Relaxed structures: I4/mcm CuAl2(211) on Fm-3m LaMg3(100)

4 cells of CuAl2(211) on 5 of LaMg3(100), with [01-1] along [001]; the film is strained by −1.4% and −3.8% in the plane and +3.1% along its normal. The learned potential PET-MAD placed the film on the substrate, for up to three pairs of terminations. DFT then relaxed up to 6 Å on each side of the interface, with the rest of the substrate held and the rest of the film rigid, and the same atoms of each slab alone.

The interface (80 Al, 40 Cu, 20 La and 60 Mg atoms), relaxed in r2SCAN+rVV10:
200
Lattice="5.2818 5.2818 0 -15.8454 10.5636 0 0 0 40.32" pbc="T T F"
Mg -0.004 2.636 7.305
Mg -2.638 5.278 7.304
Mg 2.643 5.278 7.304
Mg -10.567 7.918 7.305
Mg -5.285 7.918 7.305
Mg -0.004 7.918 7.305
Mg -13.202 10.56 7.304
Mg -7.92 10.56 7.304
Mg -2.638 10.56 7.304
Mg -10.567 13.199 7.305
Mg -5.282 5.276 9.247
Mg 0 5.276 9.247
Mg -10.563 10.558 9.247
Mg -5.282 10.558 9.247
Mg -10.563 15.84 9.247
La -2.641 2.641 9.274
La 2.641 2.641 9.274
La -7.923 7.923 9.274
La -2.641 7.923 9.274
La -7.923 13.205 9.274
Mg 0.003 2.64 11.115
Mg -7.918 5.283 11.115
Mg -2.636 5.283 11.115
Mg 2.646 5.283 11.115
Mg -10.56 7.922 11.115
Mg -5.278 7.922 11.115
Mg 0.004 7.922 11.115
Mg -13.2 10.565 11.115
Mg -7.918 10.565 11.115
Mg -10.56 13.204 11.115
La 0 0 12.932
Mg -2.641 2.641 12.932
Mg 2.641 2.641 12.932
La -5.282 5.282 12.932
La 0 5.282 12.932
Mg -7.923 7.923 12.932
Mg -2.641 7.923 12.932
La -10.564 10.564 12.932
La -5.282 10.564 12.932
Mg -7.923 13.204 12.932
Mg 0 2.641 14.799
Mg -7.923 5.282 14.799
Mg -2.641 5.282 14.799
Mg 2.641 5.282 14.799
Mg -10.564 7.923 14.799
Mg -5.282 7.923 14.799
Mg 0 7.923 14.799
Mg -13.204 10.564 14.799
Mg -7.923 10.564 14.799
Mg -10.564 13.204 14.799
Mg -0.041 5.325 16.537
La -2.67 2.642 16.609
Mg -5.238 5.257 16.601
La -2.625 7.887 16.643
Mg -10.531 10.573 16.628
La -7.928 7.998 16.71
Mg -15.834 10.564 16.708
Mg -5.287 10.608 16.665
La -13.225 13.174 16.655
La -7.858 13.233 16.693
Mg -7.838 5.275 18.228
Mg -0.088 2.942 18.388
Mg 2.428 5.318 18.37
Mg -5.231 7.877 18.395
Mg -2.612 5.234 18.549
Mg -0.008 7.824 18.491
Mg -10.498 13.042 18.562
Mg -10.524 8.075 18.667
Mg -12.986 10.543 18.71
Mg -7.922 10.666 18.706
Mg 2.517 2.723 20.105
Mg -2.829 2.687 20.248
Mg -2.555 7.756 20.229
La -0.22 0.373 20.321
Mg -7.747 8.106 20.281
La -5.555 5.319 20.407
La -4.806 10.44 20.381
Mg -7.793 13.171 20.492
La 0.124 5.282 20.762
Al -10.803 13.332 21.248
La -10.338 10.339 21.25
Cu -7.015 10.589 22.193
Cu -1.21 2.73 22.285
Al -3.016 4.658 22.356
Cu -3.977 6.953 22.385
Al 0.095 8.1 22.414
Al -7.965 6.458 22.534
Cu -9.216 14.663 22.459
Al 3.039 4.022 22.644
Al -5.881 8.35 22.618
Al -13.226 11.588 22.623
Al -10.71 7.476 22.716
Al -2.642 9.065 22.735
Al 2.342 6.568 23.173
Al -8.277 12.376 23.171
Al -0.131 0.595 23.325
Cu 0.954 2.809 23.297
Cu -1.833 6.751 23.373
Cu -12.362 9.271 23.418
Al -0.632 4.677 23.544
Al -5.605 5.344 23.46
Al -8.357 9.018 23.458
Cu -4.647 10.497 23.453
Al -10.85 12.693 23.681
Cu 0.228 6.699 24.609
Cu -10.408 9.205 24.705
Cu -7.783 5.293 24.762
Cu -13.011 13.197 24.753
Al -6.6 10.573 24.893
Al -1.182 2.615 24.985
Al -3.815 6.712 24.967
Al -9.157 14.548 24.969
Al -3.891 3.659 25.071
Al -6.623 7.534 25.191
Al -9.498 6.961 25.319
Al -1.507 8.369 25.322
Al -12.124 10.898 25.344
Al 1.206 4.391 25.436
Al 3.904 4.841 25.371
Al -9.299 11.381 25.413
Al -4.307 9.231 25.721
Al -6.918 13.113 25.709
Al 1.051 1.278 25.776
Al -1.602 5.314 25.839
Cu -5.695 5.282 25.936
Cu 2.203 6.639 25.891
Cu -8.381 9.17 25.978
Cu -11.015 13.166 26.05
Cu -3.681 5.277 27.135
Cu -6.331 9.236 27.141
Cu -1.052 1.339 27.156
Cu -8.949 13.215 27.155
Al -7.769 5.333 27.333
Al -10.424 9.256 27.335
Al 0.193 6.672 27.356
Al -13.057 13.257 27.392
Al 0.039 3.537 27.716
Al -2.602 7.499 27.716
Al -13.165 10.14 27.716
Al -5.242 11.46 27.716
Al -2.755 3.023 27.806
Al -5.396 6.985 27.806
Al -8.037 10.946 27.806
Al -10.678 14.907 27.806
Al -5.494 3.882 28.135
Al 2.428 5.202 28.135
Al -8.135 7.843 28.135
Al -10.776 11.805 28.135
Cu 0.989 1.282 28.346
Cu -1.652 5.244 28.346
Cu -4.292 9.205 28.346
Cu -6.933 13.166 28.346
Cu 0.384 5.245 29.549
Cu -10.179 7.886 29.549
Cu -2.257 9.207 29.549
Cu -12.82 11.847 29.549
Al -1.063 1.35 29.77
Al -3.704 5.311 29.77
Al -6.345 9.273 29.77
Al -8.985 13.234 29.77
Al -6.444 6.126 30.113
Al 1.479 7.446 30.113
Al -9.085 10.087 30.113
Al -11.726 14.049 30.113
Al 1.286 2.981 30.231
Al -1.355 6.942 30.231
Al -11.919 9.583 30.231
Al -3.996 10.903 30.231
Al -1.455 3.894 30.507
Al -4.096 7.855 30.507
Al -14.659 10.496 30.507
Al -6.737 11.816 30.507
Cu -5.478 3.888 30.709
Cu 2.445 5.209 30.709
Cu -8.119 7.85 30.709
Cu -10.76 11.811 30.709
Cu -3.434 3.881 32.005
Cu 4.489 5.202 32.005
Cu -6.075 7.843 32.005
Cu -8.716 11.804 32.005
Al 0.42 5.093 32.221
Al -10.144 7.734 32.221
Al -2.221 9.054 32.221
Al -12.784 11.695 32.221
Al -5.181 5.555 32.579
Al 2.742 6.876 32.579
Al -7.822 9.517 32.579
Al -10.463 13.478 32.579
Al 0.435 2.026 32.654
Al 2.678 3.735 32.736
Al -2.206 5.987 32.654
Al -7.885 6.376 32.736
Al 0.037 7.697 32.736
Al -12.77 8.628 32.654
Al -4.847 9.948 32.654
Al -10.526 10.338 32.736
Cu -1.311 3.662 33.067
Cu -3.952 7.623 33.067
Cu -14.516 10.264 33.067
Cu -6.593 11.585 33.067

The strained slab of I4/mcm CuAl2(211) alone (80 Al and 40 Cu atoms), relaxed in r2SCAN+rVV10:
120
Lattice="5.2818 5.2818 0 -15.8454 10.5636 0 0 0 24" pbc="T T F"
Cu -1.296 2.9 6.704
Cu -3.939 6.859 6.704
Cu -6.577 10.824 6.705
Cu -9.218 14.785 6.704
Al 2.629 4.185 6.991
Al -7.932 6.827 6.993
Al -0.013 8.143 6.989
Al -10.575 10.788 6.992
Al -0.381 0.574 7.135
Al -3.023 4.534 7.134
Al -5.661 8.499 7.137
Al -8.304 12.46 7.135
Al -0.069 4.982 7.183
Al -10.632 7.625 7.183
Al -2.712 8.941 7.185
Al -13.273 11.586 7.183
Al -5.668 5.433 7.543
Al 2.254 6.757 7.541
Al -8.309 9.399 7.541
Al -10.95 13.361 7.541
Cu 0.821 2.703 7.738
Cu -1.821 6.663 7.737
Cu -12.383 9.306 7.738
Cu -4.46 10.628 7.737
Cu -7.711 5.356 9.021
Cu 0.211 6.676 9.021
Cu -10.352 9.318 9.021
Cu -12.993 13.279 9.021
Al -1.17 2.729 9.239
Al -3.811 6.691 9.239
Al -6.451 10.653 9.239
Al -9.092 14.614 9.239
Al -3.937 3.62 9.516
Al 3.986 4.941 9.517
Al -6.577 7.582 9.517
Al -9.218 11.544 9.516
Al 1.168 4.434 9.651
Al -9.396 7.075 9.651
Al -1.473 8.395 9.651
Al -12.037 11.037 9.651
Al 1.062 1.303 9.976
Al -1.579 5.264 9.976
Al -4.22 9.226 9.976
Al -6.861 13.187 9.976
Cu -5.659 5.322 10.188
Cu 2.264 6.642 10.188
Cu -8.3 9.284 10.187
Cu -10.941 13.245 10.187
Cu -0.992 1.356 11.408
Cu -3.633 5.317 11.407
Cu -6.273 9.279 11.408
Cu -8.914 13.24 11.408
Al -7.708 5.36 11.616
Al 0.214 6.681 11.616
Al -10.349 9.322 11.616
Al -12.99 13.283 11.616
Al 0.092 3.572 11.964
Al -2.549 7.533 11.964
Al -13.112 10.174 11.964
Al -5.19 11.495 11.964
Al -2.702 3.058 12.054
Al -5.343 7.019 12.054
Al -7.984 10.98 12.054
Al -10.625 14.942 12.054
Al -5.441 3.916 12.383
Al 2.481 5.237 12.383
Al -8.082 7.878 12.383
Al -10.723 11.839 12.383
Cu 1.042 1.317 12.594
Cu -1.599 5.278 12.594
Cu -4.24 9.239 12.594
Cu -6.881 13.201 12.594
Cu 0.437 5.28 13.797
Cu -10.127 7.921 13.797
Cu -2.204 9.241 13.797
Cu -12.768 11.882 13.797
Al -1.01 1.384 14.018
Al -3.651 5.346 14.018
Al -6.292 9.307 14.018
Al -8.933 13.268 14.018
Al -6.391 6.16 14.361
Al 1.531 7.481 14.361
Al -9.032 10.122 14.361
Al -11.673 14.083 14.361
Al 1.338 3.015 14.479
Al -1.302 6.976 14.479
Al -11.866 9.617 14.479
Al -3.943 10.938 14.479
Al -1.402 3.928 14.755
Al -4.043 7.889 14.755
Al -14.607 10.53 14.755
Al -6.684 11.851 14.755
Cu -5.425 3.923 14.957
Cu 2.498 5.243 14.957
Cu -8.066 7.884 14.957
Cu -10.707 11.845 14.957
Cu -3.381 3.916 16.253
Cu 4.541 5.236 16.253
Cu -6.022 7.877 16.253
Cu -8.663 11.838 16.253
Al 0.473 5.127 16.469
Al -10.091 7.768 16.469
Al -2.168 9.088 16.469
Al -12.732 11.729 16.469
Al -5.128 5.59 16.827
Al 2.795 6.91 16.827
Al -7.769 9.551 16.827
Al -10.41 13.512 16.827
Al 0.487 2.06 16.902
Al -2.154 6.022 16.902
Al -12.717 8.662 16.902
Al -4.795 9.983 16.902
Al 2.731 3.77 16.984
Al -7.832 6.411 16.984
Al 0.09 7.731 16.984
Al -10.473 10.372 16.984
Cu -1.259 3.696 17.315
Cu -3.899 7.658 17.315
Cu -14.463 10.299 17.315
Cu -6.54 11.619 17.315

The interface (80 Al, 40 Cu, 20 La and 60 Mg atoms), relaxed in r2SCAN+rVV10:
200
Lattice="5.2818 5.2818 0 -15.8454 10.5636 0 0 0 40.32" pbc="T T F"
La -5.276 5.279 7.361
La 0.006 5.279 7.361
La -15.839 10.561 7.361
La -10.557 10.561 7.361
La -5.276 10.561 7.361
Mg -2.644 2.638 7.632
Mg 2.638 2.638 7.632
Mg -7.926 7.92 7.632
Mg -2.644 7.92 7.632
Mg -7.926 13.201 7.632
Mg -0.003 2.638 9.288
Mg -7.911 5.282 9.289
Mg -2.63 5.282 9.289
Mg 2.652 5.282 9.289
Mg -10.566 7.92 9.288
Mg -5.285 7.92 9.288
Mg -0.003 7.92 9.288
Mg -13.193 10.564 9.289
Mg -7.911 10.564 9.289
Mg -10.566 13.202 9.288
Mg -5.278 5.279 11.111
Mg 0.004 5.279 11.111
Mg -15.841 10.561 11.111
Mg -10.56 10.561 11.111
Mg -5.278 10.561 11.111
La -2.646 2.643 11.161
La 2.636 2.643 11.161
La -7.928 7.924 11.161
La -2.646 7.924 11.161
La -7.928 13.206 11.161
Mg 0 2.641 12.967
Mg -7.923 5.282 12.967
Mg -2.641 5.282 12.967
Mg 2.641 5.282 12.967
Mg -10.564 7.923 12.967
Mg -5.282 7.923 12.967
Mg 0 7.923 12.967
Mg -13.204 10.564 12.967
Mg -7.923 10.564 12.967
Mg -10.564 13.204 12.967
La 0 0 14.835
Mg -2.641 2.641 14.835
Mg 2.641 2.641 14.835
La -5.282 5.282 14.835
La 0 5.282 14.835
Mg -7.923 7.923 14.835
Mg -2.641 7.923 14.835
La -10.564 10.564 14.835
La -5.282 10.564 14.835
Mg -7.923 13.204 14.835
Mg -10.612 13.191 16.534
Mg -13.196 10.642 16.58
Mg -2.593 5.009 16.76
Mg 0.364 7.875 16.782
Mg -0.31 2.634 16.92
Mg 2.669 5.68 16.933
Mg -8.042 5.66 16.95
Mg -10.234 7.937 16.963
Mg -5.618 7.986 16.964
Mg -7.971 10.178 16.969
Mg -5.329 5.232 18.13
La -8.029 13.27 18.22
La -2.514 7.887 18.312
Mg 0.104 5.214 18.421
Mg -15.811 10.541 18.377
La -13.098 13.227 18.38
Mg -10.665 10.618 18.571
Mg -5.489 10.68 18.669
La -2.971 3.227 19.768
La -7.832 7.819 20.088
Mg -13.477 10.557 20.313
Mg 0.312 2.422 20.422
Mg -10.468 13.418 20.382
Mg -4.638 6.673 20.456
Mg 2.85 5.221 20.583
Mg -8.245 11.094 20.565
Mg -6.041 4.055 20.724
Mg -11.312 8.034 20.719
Mg -1.051 6.112 20.894
Mg -3.747 9.749 20.872
Al -12.856 13.176 21.838
Cu -8.454 13.689 22.037
Cu -6.004 9.884 22.174
Cu -1.151 1.625 22.332
Cu -3.273 5.84 22.377
Al 1.224 6.984 22.52
Al -9.82 9.725 22.51
Al -7.121 5.886 22.624
Al -9.814 6.791 22.736
Al 0.537 4.075 22.785
Al -10.216 15.366 22.769
Al -2.188 8.043 22.853
Al -2.204 3.728 22.953
Al -4.947 7.687 22.995
Al -12.687 10.612 22.968
Al -7.435 11.571 23.161
Al -10.289 12.339 23.176
Cu 1.258 1.744 23.35
Al -4.893 4.27 23.358
Al -7.603 8.437 23.366
Al 3.03 5.028 23.479
Cu -1.103 5.862 23.497
Cu -11.711 8.449 23.479
Cu -3.855 9.809 23.53
Cu -12.406 12.483 24.53
Cu 0.901 5.755 24.698
Cu -9.714 8.448 24.724
Cu -1.767 9.744 24.686
Al -0.691 1.823 24.823
Al -8.521 13.747 24.801
Al -3.211 5.83 24.902
Al -5.871 9.822 24.914
Al -3.322 2.706 25.229
Al -5.969 6.685 25.234
Al 1.685 3.45 25.331
Al -8.777 6.207 25.32
Al -0.831 7.493 25.349
Al -8.662 10.623 25.274
Al -11.166 14.584 25.266
Al -11.437 10.168 25.35
Al -0.975 4.381 25.644
Al -14.198 11.021 25.575
Al -3.619 8.36 25.662
Al -6.268 12.358 25.693
Cu -10.354 12.351 25.818
Cu -5.044 4.426 25.916
Cu 2.869 5.699 25.944
Cu -7.683 8.387 25.924
Cu -0.369 0.495 27.065
Cu -3.017 4.456 27.088
Cu -5.666 8.419 27.106
Cu -8.333 12.392 27.087
Al -12.408 12.387 27.22
Al 0.806 5.799 27.299
Al -9.749 8.457 27.311
Al -1.826 9.771 27.307
Al -2.106 2.19 27.746
Al 0.688 2.704 27.656
Al -4.747 6.151 27.746
Al -1.953 6.665 27.656
Al -12.516 9.306 27.656
Al -7.388 10.113 27.746
Al -4.593 10.627 27.656
Al -10.029 14.074 27.746
Al 3.077 4.369 28.075
Al -7.486 7.01 28.075
Al 0.436 8.33 28.075
Al -10.127 10.971 28.075
Cu -1.003 4.41 28.286
Cu -3.644 8.371 28.286
Cu -14.207 11.012 28.286
Cu -6.285 12.333 28.286
Cu 1.033 4.412 29.489
Cu -9.53 7.053 29.489
Cu -1.608 8.373 29.489
Cu -12.171 11.014 29.489
Al -0.414 0.516 29.71
Al -3.055 4.478 29.71
Al -5.696 8.439 29.71
Al -8.336 12.4 29.71
Al -5.795 5.293 30.053
Al 2.127 6.613 30.053
Al -8.436 9.254 30.053
Al -11.077 13.215 30.053
Al 1.935 2.147 30.171
Al -0.706 6.109 30.171
Al -11.27 8.749 30.171
Al -3.347 10.07 30.171
Al -0.806 3.06 30.447
Al -3.447 7.022 30.447
Al -14.01 9.663 30.447
Al -6.088 10.983 30.447
Cu 3.094 4.375 30.648
Cu -7.47 7.016 30.648
Cu 0.453 8.337 30.648
Cu -10.111 10.977 30.648
Cu -2.785 3.048 31.945
Cu -5.426 7.009 31.945
Cu -8.067 10.97 31.945
Cu -10.708 14.932 31.945
Al 1.069 4.259 32.161
Al -9.495 6.9 32.161
Al -1.572 8.22 32.161
Al -12.136 10.861 32.161
Al -4.532 4.722 32.519
Al 3.391 6.043 32.519
Al -7.173 8.683 32.519
Al -9.814 12.645 32.519
Al 1.083 1.192 32.594
Al -1.557 5.154 32.594
Al -4.198 9.115 32.594
Al -6.839 13.076 32.594
Al -7.236 5.543 32.676
Al 0.686 6.863 32.676
Al -9.877 9.504 32.676
Al -12.518 13.466 32.676
Cu -0.662 2.829 33.007
Cu -3.303 6.79 33.007
Cu -13.867 9.431 33.007
Cu -5.944 10.751 33.007
